Relaxed surfaces of CaFeO2 (R-3m)

Miller indices refer to the conventional cell with roughly a = 3.2 Å, c = 15.3 Å. A slab's termination, or an adsorbate's site, needn't be the most stable one. Unless it was free, the lattice is the bulk crystal's, which may come from another functional.

A (10-14) slab (10 Ca, 10 Fe and 20 O atoms), relaxed in r2SCAN:
40
Lattice="3.24 0 0 0 12.6199 0 0 0 24.2143" pbc="T T F"
Ca 1.62 1.622 7.506
O 0 3.381 7.514
Ca 1.62 7.932 7.506
O 0 9.691 7.514
Fe 1.62 4.802 7.719
O 0 6.277 7.689
Fe 1.62 11.112 7.719
O 0 12.587 7.689
Fe 0 0.183 9.824
O 1.62 1.635 9.85
Ca 0 3.299 9.843
O 1.62 5.006 9.807
Fe 0 6.493 9.824
O 1.62 7.945 9.85
Ca 0 9.608 9.843
O 1.62 11.316 9.807
O 0 0.387 12.021
O 0 6.697 12.021
Fe 1.62 1.836 12.107
Ca 1.62 4.991 12.107
Fe 1.62 8.146 12.107
Ca 1.62 11.301 12.107
O 0 3.285 12.193
O 0 9.595 12.193
Ca 0 0.373 14.372
O 1.62 2.037 14.365
Fe 0 3.489 14.391
O 1.62 4.976 14.407
Ca 0 6.683 14.372
O 1.62 8.347 14.365
Fe 0 9.799 14.391
O 1.62 11.286 14.407
O 0 3.705 16.525
Fe 1.62 5.179 16.496
O 0 10.015 16.525
Fe 1.62 11.489 16.496
O 0 0.291 16.7
Ca 1.62 2.049 16.708
O 0 6.601 16.7
Ca 1.62 8.359 16.708
